Relaxed structures from a DFT study of aniline adsorbed on amorphous Si2N2O with 1.7 NH2, 3.4 OH and 3.4 NH per nm²

They can include metastable forms and reference structures, such as a clean host or a free molecule. Learned potentials proposed many of the starting structures, and made any amorphous part.

A slab (C6H31N39O18Si35), relaxed in r2SCAN+rVV10 with the first 43 atoms held:
129
Lattice="10.922 0 0 0.0679 10.7905 0 0 0 33" pbc="T T F"
H 0.708 9.594 5
H 10.115 7.177 5.79
N 0.896 10.101 5.853
H 7.609 5.787 5.981
H 4.85 7.588 6.139
H 3.106 3.447 6.18
H 0.412 4.178 6.151
H 6.426 8.573 6.28
H 3.903 5.499 6.486
H 7.761 3.693 6.649
O 9.733 1.228 6.785
H 4.053 0.94 6.923
N 7.094 8.241 6.956
Si 10.594 10.637 6.956
N 2.712 3.195 7.079
Si 4.576 6.609 7.206
Si 7.427 6.565 7.23
Si 10.137 7.73 7.165
N 9.49 9.339 7.226
N 7.232 0.273 7.261
Si 1.631 9.395 7.302
H 3.095 9.39 7.338
N 7.762 3.068 7.436
Si 1.142 3.917 7.402
H 6.286 0.528 7.525
Si 8.35 1.5 7.583
N 0.922 7.84 7.628
Si 3.59 1.934 7.909
Si 7.85 9.495 7.861
N 6.018 6.035 8.082
N 8.939 6.819 8.06
N 0.775 10.541 8.269
N 3.588 7.161 8.469
O 0.424 2.97 8.571
N 1.164 5.246 8.554
Si 1.85 6.815 8.665
O 4.874 2.335 8.835
O 2.588 1.441 9.069
Si 8.107 3.356 9.133
N 8.503 1.684 9.304
N 9.365 4.446 9.44
Si 9.002 6.091 9.548
Si 0.161 4.258 9.594
Si 1.453 0.443 9.61
N 7.654 9.66 9.618
Si 6.16 5.466 9.726
N 6.688 3.83 9.953
Si 3.833 7.182 10.187
Si 7.771 0.538 10.263
Si 5.569 2.568 10.289
O 10.332 6.615 10.291
N 2.101 7.261 10.346
O 2.442 10.036 10.274
N 7.522 6.307 10.383
O 4.796 5.897 10.497
N 0.422 1.039 10.886
N 6.275 1.119 10.983
O 4.396 8.379 11.137
Si 1.798 8.782 11.071
N 0.128 9.111 11.102
O 4.601 3.387 11.283
N 0.418 4.022 11.32
Si 7.96 9.211 11.334
N 8.796 10.729 11.548
Si 10.416 7.637 11.562
Si 10.465 10.622 11.71
Si 0.828 2.417 11.86
Si 7.992 6.401 12.024
N 8.814 7.904 11.982
N 2.456 2.235 12.282
N 6.643 9.343 12.446
Si 5.932 0.193 12.47
Si 3.666 3.391 12.573
Si 10.749 5.065 12.71
N 0.365 6.732 12.701
N 2.312 8.678 12.717
Si 3.985 8.985 12.653
N 4.318 10.691 12.743
N 8.98 5.15 12.762
O 3.155 4.831 13.089
O 10.912 2.166 13.257
N 6.842 6.424 13.267
O 10.716 10.502 13.34
Si 3.245 1.139 13.376
O 6.587 1.033 13.731
Si 6.432 8.076 13.697
N 4.36 2.442 13.843
Si 1.374 7.672 13.772
N 4.767 8.211 13.945
Si 7.731 5.08 14.005
O 6.796 3.747 14.058
N 0.6 4.576 14.165
Si 0.335 0.919 14.266
Si 5.974 2.382 14.416
H 4.228 7.475 14.397
H 10.852 9.169 14.45
N 2.035 0.696 14.482
Si 2.243 5.015 14.463
H 0.319 3.695 14.566
N 2.345 6.682 14.785
O 0.478 8.484 14.869
O 7.344 8.436 15.011
H 2.241 0.011 15.201
H 3.327 3.366 15.429
H 7.714 7.662 15.463
N 8.342 5.445 15.557
H 9.329 5.67 15.6
O 10.595 1.06 15.701
O 2.837 4.157 15.707
H 8.072 10.145 15.684
H 2.213 6.926 15.76
H 9.683 0.668 15.933
N 6.092 2.197 16.123
H 8.089 4.874 16.349
N 8.307 0.003 16.41
H 7.647 0.774 16.476
H 5.509 1.475 16.529
H 5.972 3.038 16.672
H 9.64 8.496 16.707
C 9.285 8.915 17.643
C 8.6 10.132 17.634
H 7.62 0.865 18.842
H 10.086 7.332 18.838
C 9.55 8.275 18.845
C 8.209 10.703 18.845
C 8.486 10.059 20.044
C 9.151 8.839 20.052
H 9.364 8.338 20.989
H 8.175 10.514 20.977

A slab (C6H31N39O18Si35), relaxed in r2SCAN+rVV10 with the first 43 atoms held:
129
Lattice="10.922 0 0 0.0679 10.7905 0 0 0 33" pbc="T T F"
H 0.708 9.594 5
H 10.115 7.177 5.79
N 0.896 10.101 5.853
H 7.609 5.787 5.981
H 4.85 7.588 6.139
H 3.106 3.447 6.18
H 0.412 4.178 6.151
H 6.426 8.573 6.28
H 3.903 5.499 6.486
H 7.761 3.693 6.649
O 9.733 1.228 6.785
H 4.053 0.94 6.923
N 7.094 8.241 6.956
Si 10.594 10.637 6.956
N 2.712 3.195 7.079
Si 4.576 6.609 7.206
Si 7.427 6.565 7.23
Si 10.137 7.73 7.165
N 9.49 9.339 7.226
N 7.232 0.273 7.261
Si 1.631 9.395 7.302
H 3.095 9.39 7.338
N 7.762 3.068 7.436
Si 1.142 3.917 7.402
H 6.286 0.528 7.525
Si 8.35 1.5 7.583
N 0.922 7.84 7.628
Si 3.59 1.934 7.909
Si 7.85 9.495 7.861
N 6.018 6.035 8.082
N 8.939 6.819 8.06
N 0.775 10.541 8.269
N 3.588 7.161 8.469
O 0.424 2.97 8.571
N 1.164 5.246 8.554
Si 1.85 6.815 8.665
O 4.874 2.335 8.835
O 2.588 1.441 9.069
Si 8.107 3.356 9.133
N 8.503 1.684 9.304
N 9.365 4.446 9.44
Si 9.002 6.091 9.548
Si 0.161 4.258 9.594
Si 1.454 0.443 9.61
N 7.65 9.661 9.62
Si 6.159 5.465 9.726
N 6.687 3.829 9.954
Si 3.833 7.182 10.188
Si 7.765 0.541 10.263
Si 5.565 2.567 10.293
O 10.332 6.615 10.292
N 2.101 7.262 10.347
O 2.442 10.037 10.276
N 7.521 6.313 10.371
O 4.796 5.897 10.496
N 0.423 1.041 10.886
N 6.269 1.115 10.987
O 4.389 8.377 11.146
Si 1.798 8.783 11.072
N 0.127 9.113 11.097
O 4.592 3.378 11.287
N 0.42 4.024 11.319
Si 7.956 9.215 11.335
N 8.793 10.732 11.547
Si 10.416 7.641 11.559
Si 10.461 10.623 11.701
Si 0.83 2.42 11.861
Si 7.993 6.411 12.008
N 8.816 7.911 11.98
N 2.452 2.233 12.298
Si 5.929 0.188 12.481
N 6.643 9.336 12.457
Si 3.67 3.384 12.587
Si 10.741 5.07 12.705
N 8.977 5.158 12.741
N 0.36 6.738 12.704
N 2.303 8.68 12.723
Si 3.976 8.986 12.66
N 4.311 10.689 12.755
O 3.154 4.827 13.097
N 6.82 6.415 13.222
O 10.902 2.169 13.254
O 10.712 10.497 13.334
Si 3.24 1.139 13.398
O 6.592 1.014 13.737
Si 6.419 8.052 13.685
O 6.728 3.727 13.818
Si 1.366 7.673 13.777
N 4.351 2.437 13.868
Si 7.679 5.033 13.928
N 4.759 8.209 13.952
N 0.588 4.578 14.162
Si 0.316 0.921 14.256
Si 5.989 2.382 14.392
H 4.219 7.47 14.399
H 10.853 9.172 14.422
N 2.013 0.704 14.497
Si 2.231 5.01 14.464
H 0.305 3.694 14.556
N 2.333 6.678 14.791
O 0.469 8.497 14.873
O 7.324 8.306 15.04
H 2.223 0.036 15.23
H 3.308 3.356 15.421
H 7.628 7.461 15.417
N 8.205 5.299 15.532
H 9.196 5.48 15.641
O 10.519 1.079 15.672
O 2.818 4.145 15.708
H 2.2 6.915 15.768
H 9.816 0.437 15.978
H 8.499 9.412 16.005
N 6.223 2.335 16.072
H 7.906 4.621 16.223
H 6.461 1.472 16.539
H 5.681 2.928 16.683
N 9.021 9.95 16.694
H 6.379 9.752 16.852
H 9.847 9.441 16.986
C 6.825 10.253 17.703
C 8.216 10.383 17.765
H 4.957 10.646 18.672
C 6.035 10.752 18.733
C 8.728 0.217 18.872
H 9.805 0.334 18.911
C 6.544 0.584 19.832
C 7.929 0.702 19.896
H 5.924 0.97 20.632
H 8.392 1.186 20.748

A slab (C6H31N39O18Si35), relaxed in r2SCAN+rVV10 with the first 43 atoms held:
129
Lattice="10.922 0 0 0.0679 10.7905 0 0 0 33" pbc="T T F"
H 0.708 9.594 5
H 10.115 7.177 5.79
N 0.896 10.101 5.853
H 7.609 5.787 5.981
H 4.85 7.588 6.139
H 3.106 3.447 6.18
H 0.412 4.178 6.151
H 6.426 8.573 6.28
H 3.903 5.499 6.486
H 7.761 3.693 6.649
O 9.733 1.228 6.785
H 4.053 0.94 6.923
N 7.094 8.241 6.956
Si 10.594 10.637 6.956
N 2.712 3.195 7.079
Si 4.576 6.609 7.206
Si 7.427 6.565 7.23
Si 10.137 7.73 7.165
N 9.49 9.339 7.226
N 7.232 0.273 7.261
Si 1.631 9.395 7.302
H 3.095 9.39 7.338
N 7.762 3.068 7.436
Si 1.142 3.917 7.402
H 6.286 0.528 7.525
Si 8.35 1.5 7.583
N 0.922 7.84 7.628
Si 3.59 1.934 7.909
Si 7.85 9.495 7.861
N 6.018 6.035 8.082
N 8.939 6.819 8.06
N 0.775 10.541 8.269
N 3.588 7.161 8.469
O 0.424 2.97 8.571
N 1.164 5.246 8.554
Si 1.85 6.815 8.665
O 4.874 2.335 8.835
O 2.588 1.441 9.069
Si 8.107 3.356 9.133
N 8.503 1.684 9.304
N 9.365 4.446 9.44
Si 9.002 6.091 9.548
Si 0.161 4.258 9.594
Si 1.456 0.442 9.607
N 7.653 9.66 9.618
Si 6.161 5.467 9.729
N 6.686 3.829 9.955
Si 3.834 7.183 10.188
Si 7.764 0.539 10.26
Si 5.564 2.566 10.292
O 10.335 6.609 10.29
N 2.102 7.26 10.346
O 2.447 10.039 10.273
N 7.523 6.311 10.383
O 4.799 5.9 10.501
N 0.427 1.044 10.88
N 6.264 1.109 10.977
O 4.386 8.385 11.14
Si 1.801 8.784 11.066
N 0.13 9.11 11.072
O 4.59 3.367 11.294
N 0.425 4.02 11.319
Si 7.957 9.215 11.333
N 8.797 10.733 11.543
Si 10.422 7.641 11.551
Si 10.466 10.618 11.68
Si 0.832 2.417 11.864
Si 8.003 6.413 12.022
N 8.824 7.915 11.977
N 2.449 2.224 12.323
N 6.64 9.341 12.446
Si 5.925 0.192 12.475
Si 3.675 3.374 12.6
Si 10.75 5.071 12.702
N 8.986 5.153 12.744
N 0.366 6.738 12.696
N 2.3 8.687 12.719
Si 3.974 8.987 12.657
N 4.31 10.69 12.778
O 3.168 4.821 13.102
O 10.889 2.154 13.253
N 6.867 6.443 13.274
O 10.744 10.479 13.306
Si 3.241 1.14 13.435
O 6.607 1.032 13.709
Si 6.429 8.078 13.7
Si 1.366 7.675 13.774
N 4.362 2.433 13.884
O 6.735 3.757 13.892
N 4.76 8.19 13.933
Si 7.716 5.048 13.967
Si 0.33 0.896 14.236
N 0.603 4.575 14.154
Si 6.006 2.382 14.407
H 4.23 7.429 14.356
N 2.007 0.731 14.548
H 0.329 3.687 14.543
Si 2.244 5.015 14.466
H 10.8 9.127 14.482
N 2.343 6.684 14.781
O 0.462 8.466 14.883
O 7.275 8.445 15.066
H 2.243 0.192 15.377
H 7.763 7.694 15.428
H 3.314 3.37 15.466
N 8.304 5.28 15.548
H 9.521 0.927 15.632
H 9.288 5.498 15.638
O 10.482 0.978 15.657
O 2.818 4.164 15.723
H 2.234 6.93 15.759
H 4.006 9.186 16.044
N 6.29 2.24 16.074
H 8.026 4.619 16.26
H 6.23 1.302 16.473
H 6.346 9.528 16.523
H 5.869 2.91 16.702
H 1.667 9.333 16.857
C 3.78 9.677 16.986
N 6.138 10.197 17.258
C 2.471 9.763 17.448
C 4.83 10.219 17.738
H 6.848 10.198 17.974
C 2.182 10.397 18.652
C 4.466 0.061 18.95
H 1.16 10.471 19
C 3.156 0.146 19.398
H 5.272 0.49 19.537
H 2.95 0.642 20.339

A slab (C6H31N39O18Si35), relaxed in r2SCAN+rVV10 with the first 43 atoms held:
129
Lattice="10.922 0 0 0.0679 10.7905 0 0 0 33" pbc="T T F"
H 0.708 9.594 5
H 10.115 7.177 5.79
N 0.896 10.101 5.853
H 7.609 5.787 5.981
H 4.85 7.588 6.139
H 3.106 3.447 6.18
H 0.412 4.178 6.151
H 6.426 8.573 6.28
H 3.903 5.499 6.486
H 7.761 3.693 6.649
O 9.733 1.228 6.785
H 4.053 0.94 6.923
N 7.094 8.241 6.956
Si 10.594 10.637 6.956
N 2.712 3.195 7.079
Si 4.576 6.609 7.206
Si 7.427 6.565 7.23
Si 10.137 7.73 7.165
N 9.49 9.339 7.226
N 7.232 0.273 7.261
Si 1.631 9.395 7.302
H 3.095 9.39 7.338
N 7.762 3.068 7.436
Si 1.142 3.917 7.402
H 6.286 0.528 7.525
Si 8.35 1.5 7.583
N 0.922 7.84 7.628
Si 3.59 1.934 7.909
Si 7.85 9.495 7.861
N 6.018 6.035 8.082
N 8.939 6.819 8.06
N 0.775 10.541 8.269
N 3.588 7.161 8.469
O 0.424 2.97 8.571
N 1.164 5.246 8.554
Si 1.85 6.815 8.665
O 4.874 2.335 8.835
O 2.588 1.441 9.069
Si 8.107 3.356 9.133
N 8.503 1.684 9.304
N 9.365 4.446 9.44
Si 9.002 6.091 9.548
Si 0.161 4.258 9.594
Si 1.458 0.441 9.607
N 7.656 9.654 9.61
Si 6.164 5.469 9.732
N 6.686 3.829 9.954
Si 3.831 7.178 10.189
Si 7.764 0.535 10.254
Si 5.566 2.566 10.291
O 10.335 6.616 10.285
N 2.1 7.26 10.346
O 2.449 10.036 10.267
N 7.526 6.312 10.396
O 4.798 5.895 10.501
N 0.432 1.041 10.885
N 6.262 1.103 10.963
O 4.378 8.377 11.144
Si 1.806 8.784 11.069
N 0.134 9.111 11.087
O 4.6 3.357 11.307
N 0.426 4.021 11.317
Si 7.962 9.205 11.317
N 8.795 10.726 11.535
Si 10.431 7.635 11.554
Si 10.463 10.619 11.682
Si 0.836 2.421 11.862
Si 8.017 6.41 12.038
N 8.834 7.917 11.989
N 2.452 2.228 12.329
Si 5.917 0.173 12.447
N 6.63 9.326 12.406
Si 3.681 3.37 12.611
Si 10.756 5.063 12.716
N 0.376 6.726 12.691
N 2.297 8.689 12.722
Si 3.972 8.979 12.665
N 8.991 5.15 12.765
N 4.304 10.684 12.759
O 3.193 4.821 13.117
O 10.886 2.167 13.246
N 6.893 6.459 13.303
O 10.705 10.499 13.32
Si 3.237 1.126 13.428
O 6.604 1.002 13.688
Si 6.429 8.097 13.695
O 6.739 3.726 13.812
Si 1.362 7.673 13.775
N 4.362 2.417 13.897
N 4.769 8.197 13.94
Si 7.696 5.034 13.978
Si 0.323 0.916 14.233
N 0.635 4.565 14.152
Si 6.021 2.366 14.36
H 4.234 7.469 14.409
H 10.863 9.196 14.396
N 1.997 0.7 14.526
Si 2.262 5.031 14.476
H 0.333 3.711 14.591
N 2.342 6.697 14.779
O 0.422 8.478 14.841
H 8.198 8.493 15.018
O 7.238 8.541 15.061
H 2.209 0.072 15.298
H 3.353 3.402 15.461
H 9.526 1.044 15.642
N 8.139 5.115 15.608
O 10.488 1.034 15.66
O 2.867 4.197 15.738
H 2.306 6.998 15.75
H 8.896 5.712 15.906
N 6.383 2.252 16.028
H 8.114 4.26 16.145
H 6.284 1.35 16.471
H 6.066 7.494 16.589
H 6.059 2.975 16.655
H 5.649 9.839 16.658
H 3.939 0.869 17.042
C 4.658 9.621 17.041
H 4.906 6.342 17.056
N 5.253 7.283 17.149
C 3.73 10.629 17.248
C 4.322 8.284 17.306
C 2.44 10.343 17.695
H 1.648 0.345 17.836
C 3.028 8.001 17.772
H 2.764 6.974 18.008
C 2.102 9.019 17.951
H 1.105 8.774 18.295
